Relaxed structures: P63/mmc Cd(10-10) on C2/c SrGa4O7(100)

3 cells of Cd(10-10) on 1 of SrGa4O7(100), with [0001] along [001]; the film is strained by +3.0% and +2.8% in the plane and −2.9% along its normal. The learned potential PET-MAD placed the film on the substrate, for up to three pairs of terminations. DFT then relaxed up to 6 Å on each side of the interface, with the rest of the substrate held and the rest of the film rigid, and the same atoms of each slab alone.

The interface (30 Cd, 24 Ga, 42 O and 6 Sr atoms), relaxed in r2SCAN+rVV10:
102
Lattice="5.7054 0 0 0 9.2136 0 0 0 44.8" pbc="T T F"
O 1.143 0.015 7.162
O 3.999 9.194 7.158
Sr 2.345 2.214 7.492
Sr 5.206 6.998 7.492
Ga 5.363 0.55 8.262
Ga 2.516 8.66 8.255
O 0.07 2.299 8.447
O 3.418 4.145 8.418
O 0.568 5.059 8.413
O 2.922 6.909 8.438
Ga 5.085 3.833 9.115
Ga 2.232 5.376 9.114
O 3.035 0.829 9.399
O 0.172 8.378 9.404
O 4.872 4.059 10.944
O 2.019 5.159 10.944
Ga 3.149 0.813 11.227
Ga 0.296 8.399 11.23
O 4.816 0.436 11.909
O 2.521 2.38 11.925
Ga 3.211 4.026 11.873
Ga 0.359 5.19 11.875
O 5.373 6.834 11.932
O 1.963 8.777 11.909
Sr 0.634 1.728 13.416
O 0.634 4.276 13.416
O 3.487 4.937 13.416
Sr 3.487 7.485 13.416
O 2.158 0.436 14.923
O 5.011 8.777 14.923
O 4.531 2.369 14.979
Ga 3.885 4.05 14.963
Ga 1.033 5.164 14.963
O 1.678 6.844 14.979
Ga 3.818 0.814 15.596
Ga 0.966 8.399 15.596
O 2.22 4.017 15.858
O 5.073 5.197 15.858
O 3.724 0.59 17.453
O 0.871 8.624 17.453
Ga 2.125 3.793 17.714
Ga 4.978 5.421 17.714
Ga 2.058 0.557 18.348
O 1.413 2.237 18.331
O 4.265 6.976 18.331
Ga 4.911 8.657 18.348
O 3.785 4.17 18.388
O 0.933 5.043 18.388
O 5.309 0.331 19.894
Sr 5.309 2.879 19.894
Sr 2.457 6.335 19.894
O 2.457 8.883 19.894
Ga 2.806 0.585 21.424
O 3.475 2.247 21.403
O 1.169 4.21 21.38
O 4.04 5.042 21.39
Ga 5.665 8.663 21.447
O 0.648 7.003 21.517
Ga 2.825 3.812 22.044
Ga 5.68 5.418 22.099
O 1.144 0.627 22.324
O 3.996 8.675 22.332
O 2.761 4.012 23.887
O 5.623 5.155 23.98
Ga 0.991 0.781 24.172
Ga 3.868 8.398 24.167
O 3.132 6.782 24.614
O 5.607 8.599 24.71
O 2.651 0.375 24.864
O 0.346 2.332 24.866
Ga 1.168 3.983 24.918
Ga 3.941 5.13 24.898
Cd 1.192 6.958 25.625
Cd 2.864 0.89 27.012
Cd 5.426 2.22 27.126
Cd 2.833 3.88 27.106
Cd 5.316 5.442 27.419
Cd 5.486 8.501 27.59
Cd 2.405 8.346 29.139
Cd 1.786 2.312 29.299
Cd 2.043 5.464 29.29
Cd 4.909 3.864 29.9
Cd 4.915 0.836 30.008
Cd 5.04 6.912 30.026
Cd 2.267 0.805 31.71
Cd 2.267 3.877 31.71
Cd 2.267 6.948 31.71
Cd 5.119 2.341 32.546
Cd 5.119 5.412 32.546
Cd 5.119 8.483 32.546
Cd 2.268 2.339 34.328
Cd 2.268 5.41 34.328
Cd 2.268 8.481 34.328
Cd 5.122 0.801 35.011
Cd 5.122 3.873 35.011
Cd 5.122 6.944 35.011
Cd 2.265 0.8 37.02
Cd 2.265 3.871 37.02
Cd 2.265 6.942 37.02
Cd 5.11 2.335 37.579
Cd 5.11 5.406 37.579
Cd 5.11 8.477 37.579

The slab of C2/c SrGa4O7(100) alone (24 Ga, 42 O and 6 Sr atoms), relaxed in r2SCAN+rVV10:
72
Lattice="5.7054 0 0 0 9.2136 0 0 0 30.72" pbc="T T F"
O 1.143 0.015 6.522
O 3.999 9.194 6.517
Sr 2.345 2.214 6.851
Sr 5.206 6.998 6.851
Ga 5.363 0.55 7.622
Ga 2.516 8.66 7.615
O 0.07 2.299 7.806
O 3.418 4.145 7.777
O 0.568 5.059 7.772
O 2.922 6.909 7.798
Ga 5.085 3.833 8.475
Ga 2.232 5.376 8.473
O 3.035 0.829 8.758
O 0.172 8.378 8.763
O 4.872 4.059 10.304
O 2.019 5.159 10.304
Ga 3.149 0.813 10.587
Ga 0.296 8.399 10.589
Ga 3.211 4.026 11.233
Ga 0.359 5.19 11.234
O 4.816 0.436 11.269
O 2.521 2.38 11.285
O 5.373 6.834 11.292
O 1.963 8.777 11.269
Sr 0.634 1.728 12.776
O 0.634 4.276 12.776
O 3.487 4.937 12.776
Sr 3.487 7.485 12.776
O 2.158 0.436 14.283
O 4.531 2.369 14.339
Ga 3.885 4.05 14.322
Ga 1.033 5.164 14.322
O 1.678 6.844 14.339
O 5.011 8.777 14.283
Ga 3.818 0.814 14.956
Ga 0.966 8.399 14.956
O 2.22 4.017 15.217
O 5.073 5.197 15.217
O 3.724 0.59 16.812
O 0.871 8.624 16.812
Ga 2.125 3.793 17.074
Ga 4.978 5.421 17.074
Ga 2.058 0.557 17.707
O 1.413 2.237 17.691
O 3.785 4.17 17.747
O 0.933 5.043 17.747
O 4.265 6.976 17.691
Ga 4.911 8.657 17.707
O 5.309 0.331 19.254
Sr 5.309 2.879 19.254
Sr 2.457 6.335 19.254
O 2.457 8.883 19.254
O 3.398 2.2 20.693
O 0.544 6.952 20.665
O 3.873 5.03 20.824
Ga 5.584 8.67 20.842
Ga 2.739 0.491 20.873
O 0.944 4.002 21.279
Ga 5.519 5.546 21.448
Ga 2.816 3.676 21.484
O 1.068 0.59 21.661
O 3.927 8.526 21.67
Ga 0.746 3.678 23.32
O 2.602 4.075 23.333
O 5.353 5.196 23.303
Ga 0.992 0.623 23.636
Ga 3.862 8.619 23.664
Ga 3.615 5.522 23.792
O 2.757 0.785 23.89
O 0.12 2.216 23.97
O 5.609 8.463 23.984
O 2.975 7.059 24.165

The strained slab of P63/mmc Cd(10-10) alone (30 Cd atoms), relaxed in r2SCAN+rVV10:
30
Lattice="5.7054 0 0 0 9.2136 0 0 0 24" pbc="T T F"
Cd 0.864 0.81 6.767
Cd 0.861 3.881 6.766
Cd 0.855 6.953 6.767
Cd 3.961 2.342 7.078
Cd 3.955 5.413 7.083
Cd 3.958 8.487 7.076
Cd 1.794 2.347 9.118
Cd 1.782 5.418 9.12
Cd 1.796 8.488 9.118
Cd 4.775 0.81 9.684
Cd 4.768 3.88 9.686
Cd 4.769 6.955 9.685
Cd 2.2 0.811 11.503
Cd 2.2 3.883 11.503
Cd 2.2 6.954 11.503
Cd 5.052 2.347 12.339
Cd 5.052 5.418 12.339
Cd 5.052 8.489 12.339
Cd 2.201 2.345 14.12
Cd 2.201 5.416 14.12
Cd 2.201 8.488 14.12
Cd 5.055 0.807 14.804
Cd 5.055 3.879 14.804
Cd 5.055 6.95 14.804
Cd 2.198 0.806 16.813
Cd 2.198 3.877 16.813
Cd 2.198 6.949 16.813
Cd 5.043 2.341 17.372
Cd 5.043 5.412 17.372
Cd 5.043 8.483 17.372

The interface (30 Cd, 24 Ga, 42 O and 6 Sr atoms), relaxed in r2SCAN+rVV10:
102
Lattice="5.7054 0 0 0 9.2136 0 0 0 44.8" pbc="T T F"
O 3.527 9.06 7.029
Sr 4.581 6.844 7.442
O 3.481 4.676 7.94
O 5.555 2.338 7.995
Ga 4.614 0.867 8.136
O 0.439 5.246 8.192
Ga 2.163 8.857 8.338
Ga 4.971 3.895 8.656
Ga 2.101 5.417 8.838
O 2.631 7.177 8.821
O 0.29 8.779 8.791
O 3.082 0.997 9.255
O 4.805 3.959 10.564
O 1.937 4.927 10.615
Ga 0.311 8.374 10.749
Ga 3.169 0.825 11.068
O 5.331 6.785 11.308
Ga 0.287 5.108 11.475
O 1.915 8.768 11.537
O 4.846 0.33 11.555
Ga 3.206 3.977 11.553
O 2.66 2.317 11.925
Sr 0.634 1.728 13.066
O 0.634 4.276 13.066
O 3.487 4.937 13.066
Sr 3.487 7.485 13.066
O 2.158 0.436 14.573
O 4.531 2.369 14.629
Ga 3.885 4.05 14.613
Ga 1.033 5.164 14.613
O 1.678 6.844 14.629
O 5.011 8.777 14.573
Ga 3.818 0.814 15.246
Ga 0.966 8.399 15.246
O 2.22 4.017 15.508
O 5.073 5.197 15.508
O 3.724 0.59 17.103
O 0.871 8.624 17.103
Ga 2.125 3.793 17.364
Ga 4.978 5.421 17.364
Ga 2.058 0.557 17.998
O 1.413 2.237 17.981
O 3.785 4.17 18.038
O 0.933 5.043 18.038
O 4.265 6.976 17.981
Ga 4.911 8.657 17.998
O 5.309 0.331 19.544
Sr 5.309 2.879 19.544
Sr 2.457 6.335 19.544
O 2.457 8.883 19.544
O 3.463 2.257 21.005
O 1.258 4.259 20.978
O 4.101 5.012 20.98
Ga 2.77 0.614 21.069
Ga 5.657 8.687 21.107
O 0.689 7.049 21.337
Ga 2.883 3.825 21.707
Ga 0.007 5.395 21.723
O 1.115 0.67 22.004
O 3.988 8.743 21.955
O 0.067 4.966 23.545
O 2.905 3.814 23.574
O 3.417 6.556 23.843
Ga 3.836 8.323 23.751
Ga 0.933 0.737 23.87
Ga 1.268 3.804 24.463
O 5.443 8.691 24.466
Ga 4.078 4.996 24.6
O 2.448 9.191 24.567
O 0.417 2.245 24.711
Sr 1.245 6.877 24.74
O 1.641 4.773 25.967
Cd 5.173 1.996 26.899
Cd 2.571 0.559 26.96
Cd 5.103 5.077 27.033
Cd 5.087 8.271 27.257
Cd 2.527 3.445 27.567
Cd 2.527 6.944 27.858
Cd 0.676 0.533 29.382
Cd 0.113 3.533 29.37
Cd 0.124 6.557 29.427
Cd 3.161 2.105 30.12
Cd 2.988 5.139 30.067
Cd 3.399 8.394 30.163
Cd 0.182 2.054 31.849
Cd 0.182 5.126 31.849
Cd 0.182 8.197 31.849
Cd 3.035 0.519 32.684
Cd 3.035 3.59 32.684
Cd 3.035 6.661 32.684
Cd 0.184 0.517 34.466
Cd 0.184 3.588 34.466
Cd 0.184 6.659 34.466
Cd 3.038 2.05 35.15
Cd 3.038 5.122 35.15
Cd 3.038 8.193 35.15
Cd 0.18 2.049 37.158
Cd 0.18 5.12 37.158
Cd 0.18 8.191 37.158
Cd 3.025 0.513 37.717
Cd 3.025 3.584 37.717
Cd 3.025 6.655 37.717

The slab of C2/c SrGa4O7(100) alone (24 Ga, 42 O and 6 Sr atoms), relaxed in r2SCAN+rVV10:
72
Lattice="5.7054 0 0 0 9.2136 0 0 0 32" pbc="T T F"
O 3.527 9.06 6.723
Sr 4.581 6.844 7.136
O 3.481 4.676 7.633
O 5.555 2.338 7.689
Ga 4.614 0.867 7.83
O 0.439 5.246 7.885
Ga 2.163 8.857 8.031
Ga 4.971 3.895 8.349
Ga 2.101 5.417 8.532
O 2.631 7.177 8.514
O 0.29 8.779 8.485
O 3.082 0.997 8.948
O 4.805 3.959 10.258
O 1.937 4.927 10.309
Ga 0.311 8.374 10.443
Ga 3.169 0.825 10.761
O 5.331 6.785 11.001
O 4.846 0.33 11.249
Ga 3.206 3.977 11.246
Ga 0.287 5.108 11.169
O 1.915 8.768 11.231
O 2.66 2.317 11.619
Sr 0.634 1.728 12.76
O 0.634 4.276 12.76
O 3.487 4.937 12.76
Sr 3.487 7.485 12.76
O 2.158 0.436 14.267
O 4.531 2.369 14.323
Ga 3.885 4.05 14.306
Ga 1.033 5.164 14.306
O 1.678 6.844 14.323
O 5.011 8.777 14.267
Ga 3.818 0.814 14.94
Ga 0.966 8.399 14.94
O 2.22 4.017 15.201
O 5.073 5.197 15.201
O 3.724 0.59 16.797
O 0.871 8.624 16.797
Ga 2.125 3.793 17.058
Ga 4.978 5.421 17.058
Ga 2.058 0.557 17.691
O 1.413 2.237 17.675
O 3.785 4.17 17.731
O 0.933 5.043 17.731
O 4.265 6.976 17.675
Ga 4.911 8.657 17.691
O 5.309 0.331 19.238
Sr 5.309 2.879 19.238
Sr 2.457 6.335 19.238
O 2.457 8.883 19.238
O 3.288 2.286 20.379
Ga 2.74 0.625 20.75
O 1.095 4.282 20.752
O 4.025 5.058 20.782
Ga 5.661 8.723 20.828
O 0.612 7.044 20.998
Ga 2.772 3.777 21.229
Ga 5.635 5.456 21.553
O 1.142 0.656 21.744
O 4.012 8.899 21.692
O 2.856 3.615 23.046
O 5.647 5.047 23.514
O 3.299 6.655 23.491
Ga 3.838 8.41 23.466
Ga 0.967 0.714 23.65
Ga 3.773 4.974 23.95
O 5.499 8.582 24.123
Ga 1.329 3.749 24.164
O 0.388 2.277 24.31
O 2.459 9.152 24.37
Sr 1.349 6.985 24.876
O 2.413 4.77 25.274

The interface (30 Cd, 24 Ga, 42 O and 6 Sr atoms), relaxed in r2SCAN+rVV10:
102
Lattice="5.7054 0 0 0 9.2136 0 0 0 44.8" pbc="T T F"
O 0.101 2.449 7.007
O 3.186 3.858 7.237
O 2.958 6.832 7.223
O 0.336 5.387 7.333
Ga 5.174 0.917 7.412
Ga 4.935 4.009 7.54
Ga 2.103 5.235 7.573
O 3.442 0.593 7.915
Ga 2.339 8.292 7.882
O 0.485 8.691 7.885
O 4.875 3.921 9.54
O 2.029 5.194 9.551
Ga 0.274 8.289 9.73
Ga 3.274 0.928 9.771
O 2.144 8.602 9.936
Ga 0.358 5.1 10.335
O 4.919 0.42 10.406
Ga 3.219 4.06 10.367
O 2.547 2.344 10.543
O 5.399 6.805 10.517
Sr 0.634 1.728 11.959
O 0.634 4.276 11.959
O 3.487 4.937 11.959
Sr 3.487 7.485 11.959
O 2.158 0.436 13.466
O 4.531 2.369 13.522
Ga 3.885 4.05 13.505
Ga 1.033 5.164 13.505
O 1.678 6.844 13.522
O 5.011 8.777 13.466
Ga 3.818 0.814 14.139
Ga 0.966 8.399 14.139
O 2.22 4.017 14.4
O 5.073 5.197 14.4
O 3.724 0.59 15.996
O 0.871 8.624 15.996
Ga 2.125 3.793 16.257
Ga 4.978 5.421 16.257
Ga 2.058 0.557 16.89
O 1.413 2.237 16.874
O 3.785 4.17 16.93
O 0.933 5.043 16.93
O 4.265 6.976 16.874
Ga 4.911 8.657 16.89
O 5.309 0.331 18.437
Sr 5.309 2.879 18.437
Sr 2.457 6.335 18.437
O 2.457 8.883 18.437
Ga 2.825 0.594 19.946
Ga 5.677 8.613 19.942
O 3.516 2.238 20.041
O 1.196 4.179 20.039
O 4.051 5.03 20.036
O 0.658 6.968 20.027
Ga 2.852 3.805 20.742
Ga 0 5.408 20.748
O 1.139 0.591 20.803
O 3.993 8.612 20.804
Ga 0.969 0.834 22.616
O 2.883 3.77 22.604
O 0.034 5.442 22.61
Ga 3.825 8.33 22.612
O 0.416 2.41 23.236
O 3.241 6.763 23.219
O 2.507 0.192 23.358
O 5.364 8.964 23.358
Ga 0.881 4.108 23.651
Ga 3.731 5.088 23.671
Sr 3.932 2.004 24.175
Sr 1.122 7.205 24.269
O 4.967 4.27 24.788
O 2.099 4.909 24.801
Cd 5.057 3.859 27.037
Cd 5.362 0.666 27.078
Cd 2.3 5.088 27.08
Cd 4.697 6.867 27.316
Cd 2.328 8.434 27.428
Cd 2.667 2.146 27.529
Cd 0.46 5.324 29.349
Cd 0.32 2.278 29.4
Cd 0.211 8.383 29.48
Cd 3.131 3.804 30.004
Cd 3.026 6.872 30.018
Cd 3.078 0.696 30.06
Cd 5.673 0.712 31.813
Cd 5.673 3.783 31.813
Cd 5.673 6.854 31.813
Cd 2.82 2.248 32.649
Cd 2.82 5.319 32.649
Cd 2.82 8.39 32.649
Cd 5.675 2.246 34.43
Cd 5.675 5.317 34.43
Cd 5.675 8.388 34.43
Cd 2.823 0.708 35.114
Cd 2.823 3.779 35.114
Cd 2.823 6.85 35.114
Cd 5.671 0.707 37.123
Cd 5.671 3.778 37.123
Cd 5.671 6.849 37.123
Cd 2.811 2.241 37.682
Cd 2.811 5.312 37.682
Cd 2.811 8.384 37.682

The slab of C2/c SrGa4O7(100) alone (24 Ga, 42 O and 6 Sr atoms), relaxed in r2SCAN+rVV10:
72
Lattice="5.7054 0 0 0 9.2136 0 0 0 30.72" pbc="T T F"
O 0.101 2.449 6.513
O 3.186 3.858 6.743
O 2.958 6.832 6.729
O 0.336 5.387 6.839
Ga 5.174 0.917 6.917
Ga 4.935 4.009 7.046
Ga 2.103 5.235 7.079
O 3.442 0.593 7.421
Ga 2.339 8.292 7.388
O 0.485 8.691 7.391
O 4.875 3.921 9.046
O 2.029 5.194 9.057
Ga 0.274 8.289 9.236
Ga 3.274 0.928 9.277
O 2.144 8.602 9.442
Ga 0.358 5.1 9.841
O 4.919 0.42 9.912
Ga 3.219 4.06 9.873
O 2.547 2.344 10.049
O 5.399 6.805 10.023
Sr 0.634 1.728 11.465
O 0.634 4.276 11.465
O 3.487 4.937 11.465
Sr 3.487 7.485 11.465
O 2.158 0.436 12.971
O 4.531 2.369 13.028
Ga 3.885 4.05 13.011
Ga 1.033 5.164 13.011
O 1.678 6.844 13.028
O 5.011 8.777 12.971
Ga 3.818 0.814 13.645
Ga 0.966 8.399 13.645
O 2.22 4.017 13.906
O 5.073 5.197 13.906
O 3.724 0.59 15.501
O 0.871 8.624 15.501
Ga 2.125 3.793 15.763
Ga 4.978 5.421 15.763
Ga 2.058 0.557 16.396
O 1.413 2.237 16.38
O 3.785 4.17 16.436
O 0.933 5.043 16.436
O 4.265 6.976 16.38
Ga 4.911 8.657 16.396
O 5.309 0.331 17.943
Sr 5.309 2.879 17.943
Sr 2.457 6.335 17.943
O 2.457 8.883 17.943
O 1.226 4.199 19.433
O 4.079 5.017 19.43
Ga 2.749 0.574 19.483
O 3.467 2.206 19.452
O 0.618 7.009 19.46
Ga 5.603 8.64 19.483
Ga 2.875 3.796 20.13
Ga 0.021 5.418 20.133
O 1.087 0.566 20.413
O 3.94 8.651 20.412
O 2.993 3.776 21.957
O 0.126 5.432 21.961
Ga 0.885 0.774 22.242
Ga 3.739 8.438 22.24
O 0.211 2.299 22.946
O 3.063 6.91 22.936
O 2.544 0.441 22.956
O 5.398 8.767 22.953
Ga 0.604 4.051 23.122
Ga 3.464 5.16 23.115
Sr 3.622 2.384 23.837
Sr 0.778 6.83 23.833
O 1.985 4.614 24.207
O 4.835 4.597 24.215
